Relaxed point defects in Y2Ge2O7 (Fd-3m)

Each is one defect in a periodic cell, named by the atoms that it adds and removes. Nearby atoms may have rearranged, and its site needn't be the most stable one. Unless it was free, the lattice is the bulk crystal's, which may come from another functional.

Nb in place of one Y atom (Ge32NbO112Y31, charge +2), relaxed in r2SCAN:
176
Lattice="-9.9153 0 9.9153 0 9.9153 9.9153 -9.9153 9.9153 0" pbc="T T T"
Nb -0.257 0.193 0.066
O -1.689 1.181 1.152
O -6.683 6.206 1.242
O -8.702 8.233 1.194
O -3.717 3.237 1.256
Y -7.448 9.872 2.445
Ge -7.432 4.955 2.481
Y -2.481 4.971 2.489
Ge -9.88 7.436 2.455
Ge -12.42 9.904 2.517
O -3.701 1.25 3.222
O -8.67 6.203 3.232
O -4.197 3.714 3.721
O -1.23 3.719 3.72
O -6.194 5.719 3.719
O -9.153 8.685 3.693
O -6.214 8.683 3.7
O -11.149 10.686 3.683
O -3.717 6.195 4.199
O -8.677 11.158 4.167
Y -9.903 4.963 4.946
Ge -7.433 2.473 4.961
Y -2.484 2.487 4.968
Ge -4.959 4.954 4.959
Y -0.017 4.979 4.983
Ge -12.384 7.431 4.956
Y -7.428 7.434 4.966
Ge -2.476 7.431 4.958
Ge -9.914 9.915 4.95
Ge -7.43 12.392 4.961
O -6.195 3.712 5.725
O -11.149 8.676 5.708
O -6.705 1.241 6.23
O -8.666 3.223 6.213
O -3.718 4.198 6.2
O -11.614 6.182 6.177
O -8.67 6.192 6.196
O -5.717 6.194 6.2
O -1.714 6.205 6.205
O -13.626 8.192 6.189
O -3.711 8.197 6.204
O -8.67 9.156 6.183
O -13.637 11.152 6.194
O -10.675 11.16 6.18
O -6.674 11.153 6.194
O -8.675 13.155 6.191
O -6.19 8.676 6.674
O -11.153 13.639 6.678
Ge -9.889 2.472 7.422
Ge -12.387 4.964 7.427
Y -7.428 4.964 7.439
Ge -2.476 4.962 7.435
Y -9.906 7.438 7.438
Ge -4.961 7.433 7.436
Y -12.391 9.914 7.437
Ge -7.434 9.912 7.436
Y -2.511 9.861 7.38
Y -14.868 12.395 7.438
Ge -9.913 12.392 7.435
Y -4.969 12.393 7.428
Y -7.431 14.862 7.432
O -13.624 6.195 8.192
O -3.706 6.21 8.202
O -8.672 11.152 8.196
O -8.784 1.142 8.289
O -9.153 3.681 8.688
O -6.214 3.7 8.691
O -11.148 5.708 8.672
O -6.189 6.672 8.678
O -14.114 8.678 8.672
O -11.152 8.673 8.672
O -8.194 8.667 8.67
O -4.162 8.678 8.675
O -16.137 10.68 8.685
O -6.181 10.671 8.672
O -11.158 11.632 8.672
O -13.155 13.642 8.677
O -9.157 13.635 8.675
O -6.193 13.63 8.678
O -11.151 15.668 8.675
O -1.114 8.822 8.799
O -8.669 6.179 9.158
O -13.646 11.16 9.157
O -3.692 11.158 9.152
O -8.671 16.11 9.155
Ge -12.45 2.539 9.914
Ge -9.916 4.949 9.915
Y -14.901 4.987 9.913
Y -12.391 7.439 9.915
Ge -7.434 7.434 9.915
Y -2.482 7.407 9.889
Ge -14.874 9.913 9.915
Y -9.917 9.917 9.916
Ge -4.95 9.917 9.917
Y -17.345 12.375 9.91
Ge -12.395 12.396 9.916
Y -7.44 12.392 9.914
Y -14.874 14.862 9.92
Ge -9.912 14.876 9.914
O -11.158 3.693 10.683
O -16.115 8.674 10.677
O -6.178 8.669 10.672
O -11.161 13.651 10.676
O -18.752 11.037 11.042
O -13.62 16.124 11.138
O -10.684 16.155 11.138
O -8.68 4.165 11.16
O -13.632 6.194 11.152
O -10.673 6.182 11.158
O -6.672 6.192 11.153
O -8.668 8.194 11.156
O -13.638 9.157 11.158
O -3.684 9.153 11.15
O -15.671 11.151 11.153
O -11.632 11.162 11.162
O -8.674 11.154 11.157
O -5.709 11.152 11.157
O -13.643 13.154 11.153
O -8.682 14.118 11.161
O -11.056 18.741 11.533
O -11.154 8.673 11.634
O -16.127 13.621 11.627
O -6.198 13.633 11.634
Ge -7.431 4.962 12.394
Y -14.863 7.435 12.397
Ge -9.912 7.435 12.394
Y -4.965 7.428 12.391
Ge -12.393 9.915 12.396
Y -7.439 9.909 12.393
Ge -14.88 12.391 12.394
Y -9.915 12.393 12.394
Ge -4.971 12.395 12.403
Y -12.396 14.87 12.394
Y -19.767 12.449 12.46
O -8.675 6.19 13.156
O -13.641 11.153 13.154
O -11.152 6.676 13.638
O -13.154 8.675 13.641
O -9.156 8.672 13.641
O -6.191 8.673 13.632
O -16.123 11.627 13.625
O -6.19 11.622 13.649
O -18.109 13.63 13.63
O -14.112 13.631 13.631
O -11.154 13.64 13.639
O -8.194 13.634 13.643
O -16.105 15.632 13.628
O -11.156 16.63 13.591
O -13.142 18.578 13.622
O -11.16 10.676 13.653
O -8.682 11.156 14.122
O -13.624 16.111 14.106
Y -14.887 9.929 14.852
Ge -9.913 9.912 14.879
Y -12.399 12.397 14.868
Ge -14.866 14.873 14.872
Y -17.346 17.345 14.864
Y -14.892 19.821 14.897
O -16.105 13.628 15.632
O -11.154 8.674 15.665
O -8.677 9.153 16.122
O -13.628 11.141 16.117
O -13.624 14.109 16.109
O -18.592 16.128 16.13
O -15.631 16.108 16.108
O -10.687 11.14 16.158
O -11.16 13.599 16.625
O -16.107 18.589 16.59
Ge -14.866 17.346 17.346
Y -19.767 17.376 17.386
Ge -17.354 19.802 17.372
O -13.152 13.631 18.575
O -16.106 16.587 18.59
O -18.105 18.57 18.583
O -11.084 11.572 18.724
Ge -17.351 17.357 19.821

Nb in place of one Y atom (Ge32NbO112Y31, atomic moments summing to 1.8 μB), relaxed in r2SCAN:
176
Lattice="-9.9153 0 9.9153 0 9.9153 9.9153 -9.9153 9.9153 0" pbc="T T T"
Ge -2.471 2.47 0.001
Y -4.957 4.957 0
Ge -7.444 7.444 0.001
O -1.677 1.224 1.223
O -3.709 3.23 1.241
O -6.685 6.207 1.242
O -8.693 8.24 1.221
Ge -2.47 0 2.47
Ge -4.956 2.478 2.478
Y -0.01 2.463 2.463
Ge -7.437 4.959 2.478
Y -2.477 4.959 2.48
Ge -9.916 7.445 2.471
Y -4.956 7.438 2.48
Y -7.451 9.906 2.464
O -3.708 1.242 3.231
O -8.673 6.207 3.231
O -4.195 3.718 3.718
O -1.238 3.717 3.717
O -6.197 5.72 3.717
O -9.156 8.674 3.718
O -6.198 8.678 3.717
O -11.156 10.674 3.717
O -3.719 6.198 4.196
O -8.678 11.153 4.195
Y -4.957 0 4.957
Ge -7.437 2.478 4.959
Y -2.477 2.48 4.959
Y -9.915 4.958 4.958
Ge -4.957 4.958 4.958
Y 0.001 4.957 4.957
Ge -12.393 7.437 4.956
Y -7.435 7.438 4.959
Ge -2.477 7.438 4.961
Ge -9.915 9.915 4.957
Y -4.957 9.915 4.957
O -6.197 3.717 5.72
O -11.154 8.675 5.721
O -6.686 1.243 6.208
O -8.673 3.23 6.207
O -3.719 4.196 6.198
O -11.632 6.194 6.194
O -8.676 6.195 6.196
O -5.719 6.197 6.197
O -1.717 6.198 6.198
O -13.637 8.199 6.193
O -3.717 8.198 6.197
O -8.677 9.153 6.197
O -13.635 11.154 6.196
O -10.678 11.154 6.196
O -6.675 11.156 6.198
O -8.675 13.156 6.197
O -6.197 8.676 6.675
O -11.155 13.634 6.675
Ge -7.444 0 7.444
Ge -9.916 2.471 7.444
Y -4.956 2.48 7.438
Ge -12.393 4.956 7.437
Y -7.435 4.959 7.438
Ge -2.477 4.962 7.438
Ge -14.874 7.437 7.437
Y -9.914 7.436 7.436
Ge -4.953 7.438 7.438
Y -12.394 9.917 7.436
Ge -7.436 9.915 7.436
Ge -9.915 12.395 7.436
Y -4.959 12.393 7.435
Y -7.438 14.872 7.435
O -8.694 1.221 8.241
O -13.637 6.193 8.199
O -3.717 6.197 8.198
O -8.676 11.155 8.198
O -9.157 3.717 8.674
O -6.198 3.717 8.677
O -11.154 5.722 8.675
O -6.197 6.675 8.676
O -14.108 8.675 8.676
O -11.155 8.676 8.676
O -8.198 8.675 8.675
O -4.195 8.679 8.678
O -1.232 8.685 8.683
O -16.113 10.673 8.673
O -6.196 10.678 8.676
O -11.154 11.632 8.676
O -13.155 13.632 8.675
O -9.152 13.634 8.677
O -6.196 13.636 8.676
O -11.152 15.636 8.677
O -8.677 6.197 9.153
O -13.635 11.155 9.153
O -3.718 11.158 9.157
O -8.674 16.115 9.158
Nb -9.909 0.001 9.909
Y -7.451 2.465 9.908
Ge -9.915 4.957 9.915
Y -4.957 4.958 9.915
Y -12.394 7.436 9.917
Ge -7.436 7.436 9.915
Ge -14.873 9.915 9.915
Y -9.915 9.915 9.915
Ge -4.957 9.915 9.916
Ge -12.394 12.395 9.915
Y -7.436 12.394 9.914
Ge -9.915 14.874 9.916
Y -12.378 17.368 9.925
O -11.156 3.716 10.673
O -16.113 8.673 10.673
O -6.196 8.676 10.678
O -11.153 13.633 10.678
O -18.598 11.146 11.147
O -8.678 4.195 11.153
O -13.635 6.195 11.154
O -10.678 6.197 11.154
O -6.675 6.198 11.156
O -8.676 8.198 11.154
O -13.634 9.153 11.155
O -3.718 9.158 11.158
O -15.636 11.153 11.152
O -11.632 11.155 11.155
O -8.675 11.154 11.155
O -5.722 11.155 11.155
O -13.633 13.156 11.155
O -8.676 14.109 11.156
O -13.631 16.114 11.153
O -10.673 16.114 11.157
O -11.155 8.676 11.632
O -16.112 13.633 11.632
O -6.193 13.637 11.631
O -11.138 18.608 11.593
Ge -7.437 4.954 12.393
Ge -9.915 7.436 12.395
Y -4.959 7.435 12.393
Ge -12.394 9.915 12.395
Y -7.436 9.914 12.394
Ge -14.876 12.393 12.393
Y -9.916 12.394 12.394
Y -12.395 14.872 12.393
O -8.675 6.197 13.156
O -13.633 11.155 13.156
O -11.155 6.675 13.634
O -13.155 8.675 13.632
O -9.152 8.676 13.634
O -6.196 8.677 13.635
O -11.153 10.678 13.633
O -16.112 11.633 13.634
O -6.193 11.632 13.638
O -18.113 13.633 13.633
O -14.111 13.634 13.634
O -11.154 13.635 13.635
O -8.199 13.637 13.637
O -16.112 15.634 13.633
O -11.157 16.6 13.625
O -13.146 18.588 13.624
O -8.676 11.156 14.109
O -13.634 16.114 14.111
Y -7.438 7.435 14.871
Ge -9.915 9.916 14.874
Ge -17.353 12.393 14.869
Y -12.395 12.393 14.872
Ge -14.873 14.873 14.873
O -11.151 8.677 15.635
O -16.111 13.633 15.634
O -8.674 9.158 16.114
O -13.632 11.153 16.114
O -10.673 11.157 16.113
O -13.633 14.111 16.114
O -18.592 16.113 16.114
O -15.636 16.113 16.113
O -11.157 13.624 16.6
O -16.122 18.589 16.6
Y -12.38 9.924 17.367
Y -19.823 17.366 17.366
O -11.137 11.591 18.609
O -13.145 13.623 18.588
O -16.122 16.601 18.589
O -18.156 18.609 18.608

Nb in place of one Y atom (Ge32NbO112Y31, charge +1, atomic moments summing to 1 μB), loosely relaxed in r2SCAN:
176
Lattice="-9.9153 0 9.9153 0 9.9153 9.9153 -9.9153 9.9153 0" pbc="T T T"
Ge -2.478 2.478 0.001
Y -4.957 4.957 0
Ge -7.437 7.436 0.001
O -1.658 1.212 1.196
O -3.708 3.228 1.243
O -6.687 6.208 1.244
O -8.703 8.257 1.196
Ge -2.468 0.012 2.466
Ge -4.959 2.479 2.482
Y -0.008 2.483 2.481
Ge -7.436 4.956 2.482
Y -2.481 4.964 2.481
Ge -9.903 7.446 2.467
Y -4.951 7.434 2.481
Y -7.431 9.908 2.482
O -3.704 1.244 3.224
O -8.671 6.211 3.225
O -4.196 3.717 3.72
O -1.241 3.716 3.715
O -6.198 5.719 3.719
O -9.151 8.68 3.707
O -6.199 8.675 3.716
O -11.15 10.679 3.706
O -3.72 6.197 4.198
O -8.676 11.156 4.181
Y -4.956 0 4.956
Ge -7.44 2.475 4.964
Y -2.481 2.483 4.965
Y -9.915 4.958 4.957
Ge -4.96 4.955 4.959
Y 0 4.957 4.957
Ge -12.39 7.44 4.952
Y -7.432 7.434 4.965
Ge -2.479 7.436 4.958
Ge -9.913 9.918 4.956
Y -4.958 9.915 4.957
Ge -7.436 12.394 4.957
O -6.2 3.713 5.725
O -11.152 8.677 5.714
O -6.702 1.241 6.223
O -8.674 3.213 6.223
O -3.722 4.196 6.2
O -11.628 6.193 6.186
O -8.677 6.191 6.197
O -5.72 6.194 6.199
O -1.716 6.201 6.201
O -13.639 8.203 6.185
O -3.715 8.2 6.2
O -8.674 9.153 6.192
O -13.639 11.153 6.197
O -10.678 11.157 6.191
O -6.675 11.156 6.196
O -8.675 13.156 6.195
O -6.194 8.676 6.676
O -11.155 13.636 6.676
Ge -12.395 4.96 7.434
Y -7.437 4.957 7.44
Ge -2.479 4.958 7.436
Ge -14.871 7.436 7.434
Y -9.914 7.44 7.439
Ge -4.957 7.436 7.436
Y -12.391 9.916 7.439
Ge -7.436 9.915 7.437
Y -2.485 9.92 7.434
Y -14.874 12.394 7.44
Ge -9.915 12.394 7.436
Y -4.964 12.397 7.434
Y -7.434 14.866 7.435
Y -9.911 17.345 7.433
O -13.636 6.194 8.199
O -3.71 6.205 8.2
O -8.675 11.155 8.199
O -8.775 1.14 8.285
O -9.154 3.691 8.686
O -6.21 3.706 8.69
O -11.151 5.715 8.671
O -6.193 6.673 8.677
O -14.115 8.679 8.672
O -11.155 8.676 8.675
O -8.196 8.671 8.674
O -4.178 8.677 8.675
O -1.163 8.753 8.72
O -16.139 10.676 8.684
O -6.192 10.676 8.675
O -11.159 11.634 8.675
O -13.157 13.636 8.675
O -9.154 13.638 8.676
O -6.195 13.635 8.681
O -11.152 15.652 8.674
O -8.673 6.187 9.154
O -13.646 11.159 9.154
O -3.713 11.156 9.156
O -8.676 16.119 9.156
Nb -9.907 0.004 9.904
Ge -9.915 4.955 9.916
Y -4.956 4.959 9.915
Y -12.391 7.44 9.916
Ge -7.434 7.435 9.916
Y -2.473 7.442 9.902
Ge -14.876 9.915 9.916
Y -9.915 9.915 9.915
Ge -4.955 9.915 9.915
Y -17.353 12.392 9.934
Ge -12.396 12.396 9.915
Y -7.439 12.391 9.915
Ge -9.915 14.876 9.915
O -11.154 3.712 10.674
O -16.117 8.675 10.674
O -6.185 8.672 10.677
O -11.157 13.644 10.677
O -3.693 9.155 11.146
O -18.666 11.078 11.11
O -13.619 16.126 11.142
O -10.675 16.138 11.146
O -8.677 4.179 11.157
O -13.634 6.195 11.151
O -10.676 6.193 11.155
O -6.673 6.194 11.156
O -8.672 8.197 11.156
O -13.638 9.155 11.155
O -15.652 11.154 11.156
O -11.634 11.159 11.157
O -8.675 11.155 11.156
O -5.716 11.152 11.159
O -13.637 13.158 11.154
O -8.679 14.115 11.16
O -11.059 18.686 11.548
O -11.155 8.676 11.632
O -16.121 13.625 11.632
O -6.194 13.636 11.633
Ge -9.915 7.436 12.394
Y -4.956 7.437 12.391
Ge -12.394 9.915 12.394
Y -7.439 9.914 12.392
Ge -14.873 12.394 12.396
Y -9.916 12.391 12.392
Ge -17.351 14.873 12.396
Y -12.393 14.874 12.391
O -8.675 6.194 13.156
O -13.636 11.155 13.155
O -11.155 6.675 13.635
O -13.155 8.675 13.634
O -9.153 8.673 13.64
O -6.192 8.678 13.634
O -11.156 10.677 13.639
O -16.115 11.631 13.631
O -6.191 11.628 13.647
O -18.114 13.63 13.63
O -14.111 13.636 13.632
O -11.153 13.639 13.634
O -8.202 13.638 13.645
O -16.109 15.635 13.631
O -11.155 16.616 13.609
O -13.129 18.59 13.608
O -8.678 11.154 14.116
O -13.63 16.117 14.106
Y -7.434 7.432 14.865
Ge -9.918 9.913 14.875
Y -12.398 12.397 14.865
Ge -14.87 14.876 14.872
O -11.154 8.674 15.649
O -16.11 13.634 15.632
O -8.68 9.151 16.125
O -13.631 11.156 16.115
O -10.68 11.151 16.125
O -13.632 14.112 16.112
O -18.59 16.115 16.115
O -15.634 16.114 16.111
O -11.159 13.621 16.605
O -16.126 18.586 16.606
Ge -9.929 12.387 17.363
Ge -17.359 19.818 17.362
O -11.126 11.574 18.634
O -13.142 13.622 18.587
O -16.124 16.604 18.587
O -18.174 18.621 18.635
